Relaxed structures from a DFT study of interstitial Cu at the As core of the 30° Shockley partial in GaAs (F-43m)

They can include metastable forms and reference structures, such as a clean host or a free molecule. Learned potentials proposed many of the starting structures, and made any amorphous part.

The defect in the dipole's cell (As288CuGa288, charge -2, net moment 1 μB), relaxed in r2SCAN:
577
Lattice="21.4436 -19.6645 0.9696 20.3312 19.6645 -0.8532 0 0 16.0337" pbc="T T T"
As 12.494 9.404 -0.365
Ga 28.731 10.248 -0.277
As 17.194 6.129 -0.189
As 24.155 6.128 -0.152
Ga 19.513 6.941 -0.153
Ga 26.461 6.948 -0.202
As 19.492 9.396 -0.163
As 26.433 9.399 -0.202
Ga 14.827 10.213 -0.236
Ga 21.809 10.214 -0.154
As 14.854 12.674 -0.206
Ga 24.219 3.676 -0.1
As 21.817 12.669 -0.116
Ga 17.186 13.485 -0.129
Ga 24.132 13.493 -0.139
As 24.166 15.948 -0.064
Ga 15.143 0.393 0.049
As 17.247 15.941 -0.041
Ga 19.578 16.774 -0.011
As 12.866 -0.425 0.078
Ga 26.859 -2.857 0.233
Ga 12.942 -2.88 0.269
As 31.642 -3.585 0.393
Ga 10.715 -6.195 0.503
Ga 31.623 -6.067 0.492
As 10.676 -3.765 0.501
As 8.397 -6.983 0.612
Ga 6.149 -2.885 0.74
Ga 33.998 -2.808 0.863
As 6.273 -0.418 0.893
Cu 9.649 -0.647 0.972
Ga 3.996 0.418 0.979
As 41.195 -0.427 1.113
Ga 38.916 0.412 1.169
As 4.229 2.877 1.211
As 34.159 -0.366 1.283
Ga 6.587 3.684 1.28
As 6.639 6.147 1.368
Ga 34.489 3.746 1.51
As 34.529 6.186 1.541
Ga 8.986 6.927 1.544
Ga 11.328 10.253 1.612
As 11.404 2.806 1.669
As 32.188 2.997 1.677
As 13.684 6.119 1.714
Ga 29.91 7.004 1.676
As 29.895 9.44 1.7
Ga 13.728 3.654 1.786
As 27.623 6.138 1.793
Ga 16.01 6.939 1.8
As 15.999 9.398 1.781
As 22.965 9.393 1.846
Ga 18.325 10.212 1.838
Ga 25.275 10.212 1.812
As 18.436 2.856 1.899
As 25.382 2.858 1.909
Ga 20.743 3.672 1.913
Ga 27.678 3.683 1.851
As 20.682 6.125 1.858
Ga 22.993 6.941 1.853
As 18.342 12.669 1.877
As 25.271 12.66 1.85
Ga 20.664 13.49 1.898
As 23.222 -0.419 2.043
As 30.041 -0.407 1.953
Ga 18.59 0.404 2.04
Ga 25.52 0.405 2.006
As 20.713 15.945 1.982
Ga 23.034 16.781 1.966
As 16.308 -0.421 2.069
Ga 11.645 0.378 2.074
As 18.725 -16.789 2.214
Ga 21.04 -15.959 2.182
As 21.045 -3.686 2.184
Ga 16.402 -2.873 2.198
Ga 23.355 -2.87 2.187
As 21.107 -13.503 2.255
Ga 16.501 -12.669 2.314
Ga 23.429 -12.685 2.266
As 16.506 -10.22 2.335
As 23.451 -10.227 2.29
Ga 18.814 -9.406 2.291
Ga 25.776 -9.414 2.334
As 18.792 -6.954 2.27
As 25.768 -6.956 2.305
Ga 14.161 -6.151 2.337
Ga 21.102 -6.139 2.254
As 14.111 -3.703 2.27
As 28.051 -3.678 2.281
Ga 30.371 -2.82 2.319
Ga 28.093 -6.135 2.375
Ga 32.167 0.656 2.378
As 30.449 -10.258 2.476
Ga 11.883 -9.44 2.454
As 11.872 -7.007 2.478
As 32.792 -6.934 2.532
Ga 7.246 -6.184 2.64
Ga 9.539 -2.926 2.561
As 7.248 -3.748 2.714
Ga 35.134 -6.151 2.757
As 35.188 -3.693 2.845
Ga 37.544 -2.892 2.942
Ga 7.449 0.401 2.927
As 2.834 -0.418 2.969
Ga 0.551 0.416 3.027
As 37.78 -0.439 3.156
As 9.631 -0.567 3.28
Ga 35.501 0.364 3.251
As 7.758 2.845 3.288
As 35.615 2.852 3.464
Ga 10.147 3.583 3.599
As 10.156 6.073 3.582
Ga 33.381 6.995 3.563
As 12.493 9.403 3.643
Ga 31.083 3.852 3.692
As 31.051 6.265 3.683
Ga 12.486 6.924 3.691
Ga 28.738 10.228 3.729
As 14.938 2.84 3.829
As 28.841 2.864 3.842
As 17.192 6.126 3.819
Ga 26.464 6.951 3.804
As 19.491 9.394 3.844
As 26.434 9.399 3.805
Ga 14.824 10.218 3.773
As 14.847 12.682 3.805
As 21.916 2.853 3.929
Ga 17.249 3.67 3.882
Ga 24.217 3.672 3.907
As 24.159 6.126 3.855
Ga 19.511 6.939 3.855
Ga 21.808 10.212 3.854
As 21.816 12.667 3.892
Ga 17.18 13.488 3.884
Ga 24.13 13.491 3.87
As 24.165 15.944 3.947
Ga 22.057 0.402 4.036
Ga 28.913 0.383 3.978
As 17.235 15.944 3.978
Ga 19.566 16.777 4.002
As 12.874 -0.445 4.09
As 19.766 -0.417 4.053
As 26.629 -0.421 4.053
Ga 15.144 0.388 4.063
As 22.182 -16.785 4.178
Ga 17.576 -15.965 4.236
Ga 24.517 -15.96 4.192
As 17.575 -3.69 4.205
As 24.532 -3.691 4.216
Ga 19.874 -2.869 4.176
Ga 26.848 -2.865 4.25
As 17.641 -13.507 4.301
As 24.586 -13.5 4.27
Ga 19.952 -12.685 4.267
Ga 26.922 -12.691 4.336
As 19.968 -10.229 4.292
Ga 15.349 -9.407 4.349
Ga 22.285 -9.412 4.29
As 15.328 -6.961 4.333
As 22.269 -6.957 4.268
Ga 17.63 -6.14 4.274
Ga 24.587 -6.145 4.293
Ga 12.953 -2.898 4.281
As 13.049 -10.236 4.438
As 26.951 -10.226 4.352
As 29.298 -6.935 4.405
As 31.656 -3.584 4.398
Ga 29.286 -9.411 4.456
Ga 10.721 -6.221 4.51
Ga 31.628 -6.068 4.498
As 10.696 -3.8 4.512
As 8.4 -6.999 4.62
Ga 6.145 -2.879 4.753
Ga 34.036 -2.846 4.856
As 6.247 -0.416 4.908
Ga 32.25 0.652 4.861
Ga 3.985 0.421 4.995
As 41.157 -0.422 5.134
Ga 38.869 0.411 5.206
As 4.228 2.878 5.221
As 34.369 -0.433 5.279
Ga 6.591 3.676 5.29
As 6.64 6.14 5.38
Ga 34.509 3.751 5.486
As 34.537 6.189 5.544
As 32.225 2.976 5.64
Ga 8.986 6.922 5.554
Ga 11.326 10.252 5.62
As 11.391 2.781 5.666
As 13.679 6.109 5.721
Ga 29.904 7.009 5.716
As 29.894 9.442 5.724
Ga 13.715 3.64 5.791
Ga 27.67 3.686 5.829
As 27.618 6.14 5.802
Ga 16.006 6.933 5.806
As 15.997 9.394 5.787
Ga 18.323 10.207 5.845
Ga 25.274 10.207 5.821
As 30.239 -0.35 5.948
As 18.439 2.855 5.907
As 25.375 2.857 5.917
Ga 20.745 3.671 5.922
As 20.683 6.124 5.866
Ga 22.993 6.939 5.859
As 22.964 9.39 5.854
As 18.342 12.663 5.882
As 25.268 12.654 5.858
Ga 20.662 13.486 5.905
Ga 18.605 0.404 6.044
Ga 25.484 0.403 6.043
As 20.711 15.941 5.986
Ga 23.028 16.779 5.971
As 16.327 -0.424 6.07
As 23.198 -0.422 6.067
Ga 11.613 0.337 6.061
As 18.714 -16.789 6.226
Ga 21.033 -15.96 6.194
As 21.042 -3.688 6.196
Ga 16.412 -2.876 6.205
Ga 23.35 -2.873 6.199
As 21.103 -13.502 6.265
Ga 16.506 -12.666 6.319
Ga 23.427 -12.682 6.275
As 16.507 -10.219 6.344
As 23.452 -10.224 6.298
Ga 18.814 -9.405 6.3
Ga 25.779 -9.409 6.344
As 18.791 -6.954 6.282
As 25.776 -6.949 6.313
Ga 14.168 -6.159 6.346
Ga 21.1 -6.14 6.265
As 14.125 -3.711 6.28
As 28.074 -3.659 6.286
Ga 30.399 -2.784 6.318
Ga 28.104 -6.121 6.381
As 30.449 -10.261 6.486
Ga 11.89 -9.46 6.463
As 11.887 -7.035 6.477
As 32.788 -6.934 6.543
Ga 7.241 -6.188 6.644
Ga 9.558 -2.984 6.552
As 7.248 -3.754 6.721
Ga 35.128 -6.15 6.776
As 35.172 -3.69 6.88
Ga 7.407 0.383 6.945
Ga 37.523 -2.879 6.961
As 9.597 -0.615 7.045
As 2.819 -0.421 6.971
Ga 0.55 0.419 7.026
As 37.696 -0.419 7.202
Ga 35.405 0.444 7.336
As 7.762 2.826 7.298
As 35.596 2.902 7.485
Ga 10.154 3.567 7.604
As 10.156 6.062 7.59
Ga 33.38 6.978 7.574
Ga 31.084 3.729 7.678
As 31.071 6.179 7.682
Ga 12.484 6.922 7.696
As 12.492 9.401 7.65
Ga 28.729 10.24 7.738
As 14.938 2.84 7.834
As 28.812 2.885 7.841
As 17.192 6.127 7.826
Ga 26.46 6.944 7.815
As 26.432 9.394 7.813
Ga 14.825 10.21 7.78
As 14.852 12.672 7.811
Ga 28.997 0.441 7.913
As 21.916 2.853 7.94
Ga 17.247 3.671 7.887
Ga 24.218 3.674 7.917
As 24.154 6.126 7.865
Ga 19.511 6.939 7.863
As 19.49 9.394 7.853
Ga 21.807 10.212 7.862
As 21.813 12.666 7.9
Ga 17.183 13.484 7.888
Ga 24.127 13.491 7.876
As 26.698 -0.409 8.031
As 17.242 15.939 7.975
As 24.16 15.943 7.952
Ga 19.571 16.773 8.006
As 12.9 -0.445 8.076
As 19.75 -0.418 8.073
Ga 15.159 0.388 8.054
Ga 22.04 0.4 8.057
As 22.183 -16.784 8.185
Ga 24.518 -15.956 8.199
As 17.572 -3.691 8.219
As 24.54 -3.684 8.222
Ga 19.871 -2.87 8.188
Ga 17.576 -15.958 8.251
As 17.638 -13.501 8.313
As 24.586 -13.499 8.278
Ga 19.951 -12.683 8.278
Ga 26.924 -12.695 8.346
As 19.97 -10.226 8.301
Ga 22.286 -9.409 8.299
As 15.325 -6.966 8.347
As 22.272 -6.954 8.276
Ga 17.626 -6.142 8.286
Ga 24.592 -6.139 8.3
Ga 12.959 -2.897 8.282
Ga 26.859 -2.858 8.251
As 26.951 -10.229 8.361
Ga 15.345 -9.415 8.36
As 29.294 -6.935 8.415
As 31.642 -3.585 8.41
As 13.045 -10.248 8.455
Ga 29.285 -9.411 8.463
Ga 10.734 -6.259 8.498
Ga 31.623 -6.067 8.509
As 10.724 -3.854 8.494
As 8.399 -6.994 8.624
Ga 6.136 -2.872 8.755
Ga 33.998 -2.807 8.88
As 6.213 -0.409 8.938
Ga 3.955 0.42 8.997
As 41.18 -0.427 9.132
Ga 38.906 0.412 9.186
As 4.224 2.876 9.229
As 34.16 -0.365 9.301
Ga 6.596 3.661 9.298
As 6.641 6.13 9.389
Ga 34.489 3.746 9.531
As 34.529 6.186 9.565
Ga 8.986 6.921 9.558
Ga 11.327 10.251 9.627
As 11.414 2.789 9.68
As 32.188 2.997 9.696
As 13.685 6.119 9.728
Ga 29.909 7.002 9.692
As 29.895 9.437 9.716
Ga 13.726 3.655 9.796
As 27.623 6.137 9.81
Ga 16.01 6.938 9.815
As 15.999 9.397 9.798
Ga 25.273 10.209 9.826
As 9.501 -0.619 9.94
As 18.434 2.855 9.915
As 25.382 2.857 9.926
Ga 20.742 3.67 9.93
Ga 27.678 3.682 9.868
As 20.68 6.123 9.875
Ga 22.992 6.939 9.87
As 22.963 9.391 9.862
Ga 18.324 10.211 9.855
As 18.339 12.667 9.893
As 25.268 12.656 9.862
Ga 20.661 13.488 9.914
As 30.042 -0.407 9.971
Ga 11.696 0.351 10.049
Ga 25.52 0.405 10.025
As 20.707 15.942 9.998
Ga 23.026 16.778 9.978
As 16.299 -0.421 10.089
As 23.223 -0.419 10.064
Ga 18.584 0.404 10.062
As 18.721 -16.789 10.231
Ga 21.035 -15.958 10.2
As 21.045 -3.686 10.204
Ga 16.406 -2.873 10.217
Ga 23.355 -2.87 10.206
As 21.104 -13.502 10.272
Ga 16.5 -12.669 10.334
Ga 23.426 -12.683 10.283
As 23.45 -10.226 10.307
Ga 18.813 -9.406 10.31
As 18.793 -6.954 10.291
As 25.768 -6.956 10.322
Ga 21.102 -6.139 10.273
As 14.118 -3.707 10.291
As 28.051 -3.678 10.298
Ga 30.371 -2.82 10.336
As 16.505 -10.22 10.356
Ga 25.776 -9.413 10.351
Ga 14.162 -6.155 10.357
Ga 28.093 -6.135 10.392
Ga 32.168 0.656 10.396
As 30.449 -10.262 10.492
Ga 11.886 -9.45 10.478
As 11.877 -7.02 10.497
As 32.792 -6.935 10.549
Ga 9.557 -2.969 10.473
Ga 7.241 -6.186 10.648
As 7.253 -3.753 10.714
Ga 35.133 -6.152 10.774
As 35.187 -3.693 10.863
Ga 7.523 0.375 10.941
Ga 37.543 -2.892 10.961
As 2.803 -0.421 10.982
Ga 0.53 0.419 11.048
As 37.779 -0.439 11.177
Ga 35.5 0.363 11.272
As 7.787 2.826 11.31
As 35.614 2.851 11.484
Ga 10.164 3.585 11.605
As 10.162 6.075 11.596
Ga 33.379 7.002 11.587
Ga 31.083 3.853 11.71
As 31.051 6.267 11.702
Ga 12.49 6.928 11.704
As 12.494 9.406 11.66
Ga 28.739 10.23 11.743
As 14.933 2.847 11.843
As 17.191 6.125 11.835
Ga 26.464 6.952 11.82
As 26.434 9.401 11.82
Ga 14.826 10.219 11.79
As 14.847 12.683 11.822
As 21.915 2.854 11.946
As 28.841 2.865 11.86
Ga 17.248 3.669 11.898
Ga 24.216 3.672 11.924
As 24.159 6.126 11.872
Ga 19.51 6.938 11.872
As 19.49 9.393 11.861
Ga 21.808 10.211 11.871
As 21.816 12.666 11.907
Ga 17.181 13.488 11.901
Ga 24.13 13.489 11.882
Ga 28.914 0.384 11.995
As 17.236 15.944 11.996
As 24.165 15.942 11.956
Ga 19.567 16.776 12.02
As 12.823 -0.445 12.1
As 19.759 -0.417 12.073
As 26.631 -0.42 12.071
Ga 15.105 0.396 12.066
Ga 22.053 0.402 12.055
As 22.179 -16.784 12.194
Ga 24.516 -15.957 12.205
As 17.572 -3.688 12.228
As 24.533 -3.691 12.233
Ga 19.872 -2.868 12.196
Ga 17.575 -15.965 12.254
As 17.641 -13.507 12.32
As 24.585 -13.499 12.287
Ga 19.952 -12.685 12.286
Ga 26.923 -12.693 12.349
As 19.969 -10.229 12.31
Ga 22.285 -9.412 12.308
As 22.269 -6.957 12.286
Ga 17.628 -6.138 12.295
Ga 24.588 -6.144 12.31
Ga 12.947 -2.895 12.29
Ga 26.849 -2.865 12.267
As 26.951 -10.227 12.367
Ga 15.347 -9.404 12.37
As 15.325 -6.958 12.356
As 29.298 -6.935 12.421
As 31.656 -3.584 12.415
As 13.046 -10.227 12.469
Ga 29.286 -9.412 12.471
Ga 10.706 -6.188 12.498
Ga 31.628 -6.068 12.515
As 10.677 -3.754 12.484
As 8.396 -6.995 12.63
Ga 6.147 -2.892 12.753
Ga 34.036 -2.847 12.873
As 6.26 -0.429 12.892
Ga 32.25 0.652 12.879
Ga 3.995 0.419 12.973
As 41.157 -0.423 13.16
Ga 38.869 0.411 13.229
As 4.234 2.876 13.229
As 34.368 -0.434 13.299
Ga 6.597 3.677 13.294
As 6.642 6.141 13.391
Ga 34.509 3.751 13.505
As 34.537 6.19 13.563
Ga 8.988 6.924 13.567
Ga 11.327 10.252 13.637
As 11.405 2.812 13.688
As 32.226 2.976 13.658
As 13.684 6.122 13.739
Ga 29.905 7.016 13.733
As 29.892 9.451 13.742
Ga 13.73 3.658 13.811
Ga 27.67 3.689 13.846
As 27.619 6.144 13.819
Ga 16.011 6.939 13.824
As 16 9.398 13.804
Ga 25.273 10.207 13.837
As 18.436 2.856 13.924
As 25.376 2.858 13.934
Ga 20.744 3.67 13.939
As 20.682 6.124 13.883
Ga 22.993 6.938 13.876
As 22.963 9.39 13.871
Ga 18.326 10.21 13.862
As 18.345 12.666 13.899
As 25.266 12.654 13.873
Ga 20.667 13.489 13.921
As 30.24 -0.35 13.965
As 20.719 15.944 14.002
Ga 23.039 16.781 13.984
As 16.294 -0.418 14.081
As 23.199 -0.422 14.082
Ga 11.663 0.39 14.078
Ga 18.583 0.404 14.058
Ga 25.485 0.405 14.059
As 18.714 -16.789 14.243
Ga 21.033 -15.96 14.211
As 21.042 -3.688 14.213
Ga 16.4 -2.87 14.222
Ga 23.35 -2.872 14.216
As 21.104 -13.503 14.282
Ga 16.506 -12.666 14.337
Ga 23.427 -12.682 14.292
As 23.453 -10.224 14.316
Ga 18.815 -9.405 14.318
As 18.792 -6.954 14.299
As 25.777 -6.948 14.329
Ga 21.101 -6.139 14.282
As 14.108 -3.699 14.299
As 28.075 -3.659 14.303
Ga 30.399 -2.784 14.335
As 16.507 -10.218 14.362
Ga 25.78 -9.408 14.359
Ga 14.156 -6.147 14.363
Ga 28.105 -6.122 14.398
As 30.45 -10.261 14.502
Ga 11.877 -9.42 14.483
As 11.859 -6.98 14.496
Ga 9.535 -2.986 14.526
As 32.789 -6.934 14.56
Ga 7.239 -6.195 14.658
As 7.238 -3.761 14.729
As 9.556 -0.59 14.71
Ga 35.129 -6.149 14.793
As 35.173 -3.69 14.897
Ga 7.397 0.428 14.911
Ga 37.524 -2.88 14.979
As 2.855 -0.418 14.978
Ga 0.574 0.416 15.043
As 37.698 -0.42 15.223
As 7.763 2.85 15.314
Ga 35.406 0.443 15.355
As 35.597 2.9 15.501
Ga 10.156 3.581 15.626
As 10.156 6.072 15.608
Ga 33.376 6.987 15.586
Ga 31.084 3.732 15.695
As 31.071 6.182 15.699
Ga 12.487 6.926 15.716
Ga 28.997 0.442 15.929
As 14.94 2.845 15.854
As 28.812 2.887 15.857
Ga 17.25 3.673 15.907
As 26.699 -0.409 16.047
As 21.916 2.854 15.956
As 19.746 -0.418 16.081
Ga 22.037 0.401 16.069
As 22.189 -16.785 16.199
Ga 24.523 -15.961 16.21
As 17.567 -3.689 16.232
As 24.541 -3.684 16.238
Ga 19.867 -2.869 16.203
Ga 17.577 -15.959 16.268
As 17.64 -13.502 16.329
As 24.588 -13.502 16.293
Ga 19.952 -12.683 16.295
As 19.971 -10.227 16.318
Ga 22.287 -9.41 16.316
As 22.274 -6.954 16.293
Ga 17.623 -6.14 16.3
Ga 24.593 -6.14 16.316
Ga 26.923 -12.691 16.356
As 26.951 -10.226 16.375
Ga 15.343 -9.411 16.375
As 15.32 -6.963 16.359
As 29.294 -6.935 16.431
As 13.039 -10.235 16.465
Ga 29.285 -9.41 16.479
